Relaxed structures: In0.3125Ga0.6875As0.375Sb0.625/Al0.6875Ga0.3125Sb on InAs(001)

Each layer is strained to the substrate's lattice, and an alloy is one quasirandom cell.

A superlattice of the two layers (Al18As11Ga24In6Sb37), relaxed in r2SCAN:
96
Lattice="8.6069 0 0 0 8.6069 0 0 0 36.7941" pbc="T T T"
Ga 4.207 0.052 0.731
Ga 4.203 4.248 0.745
Ga 0.098 0.026 0.771
Ga 0.088 4.276 0.815
Sb 6.436 0.024 2.199
As 2.17 0.104 2.164
As 2.183 4.192 2.202
Sb 6.408 4.279 2.249
In 2.236 6.47 3.615
Ga 2.178 2.125 3.66
Ga 6.332 6.48 3.706
Ga 6.433 2.126 3.796
As 0.023 2.142 5.043
As 4.288 2.056 5.137
Sb 8.505 6.45 5.153
As 4.378 6.552 5.188
Ga 4.334 0.006 6.616
In 4.338 4.296 6.617
In 8.577 0.124 6.735
In 8.567 4.165 6.734
Sb 2.275 8.556 8.266
Sb 6.33 0.049 8.402
Sb 2.184 4.366 8.359
Sb 6.409 4.255 8.503
Ga 2.176 6.486 9.89
In 2.27 2.132 9.987
Ga 6.434 6.48 9.955
Ga 6.311 2.126 10.067
Sb 8.534 2.131 11.526
Sb 0.04 6.481 11.475
Sb 4.269 6.461 11.509
As 4.357 2.147 11.575
Ga 4.245 0.11 12.984
Ga 4.245 4.194 12.976
Ga 0.073 4.3 13.033
Ga 0.08 0.006 13.071
As 2.191 0.12 14.405
As 2.183 4.183 14.388
Sb 6.433 0.01 14.516
Sb 6.435 4.298 14.506
In 2.26 6.453 15.807
Ga 2.171 2.152 15.889
Ga 6.33 6.458 16.014
Ga 6.464 2.153 16.062
As 0.05 2.154 17.347
As 4.281 2.154 17.353
Sb 8.562 6.455 17.415
As 4.341 6.458 17.459
Al 4.302 4.277 18.739
Ga 4.3 0.034 18.758
Al 0.022 0.127 18.804
Al 0.022 4.177 18.806
Sb 6.445 0.041 20.334
Sb 6.447 4.261 20.33
Sb 2.179 0.022 20.356
Sb 2.179 4.282 20.351
Al 2.184 2.156 21.942
Al 6.434 2.155 21.946
Al 2.162 6.451 21.897
Al 6.457 6.45 21.864
Sb 0.007 2.15 23.483
Sb 4.307 2.156 23.534
Sb 4.318 6.445 23.469
Sb 8.603 6.457 23.455
Al 0.002 4.312 25.043
Al 0.002 8.599 25.045
Ga 4.309 4.317 25.064
Al 4.308 8.588 25.061
Sb 2.16 4.313 26.617
Sb 6.453 4.307 26.618
Sb 2.152 8.596 26.62
Sb 6.46 8.603 26.62
Al 2.157 2.149 28.182
Ga 6.448 2.15 28.17
Ga 2.158 6.456 28.179
Ga 6.45 6.457 28.169
Sb 4.318 2.145 29.75
Sb 8.591 2.154 29.733
Sb 4.311 6.462 29.734
Sb 8.6 6.453 29.713
Al 4.32 4.31 31.307
Al 8.59 4.314 31.29
Ga 4.315 8.6 31.306
Al 8.589 8.596 31.287
Sb 2.145 4.314 32.837
Sb 2.146 8.596 32.837
Sb 6.462 4.325 32.898
Sb 6.455 8.586 32.893
Al 2.131 2.154 34.381
Al 6.465 2.152 34.438
Al 2.15 6.453 34.422
Al 6.454 6.455 34.515
Sb 4.271 2.154 35.934
Sb 0.021 2.16 35.999
Sb 4.256 6.45 36.041
Sb 0.045 6.446 36.054
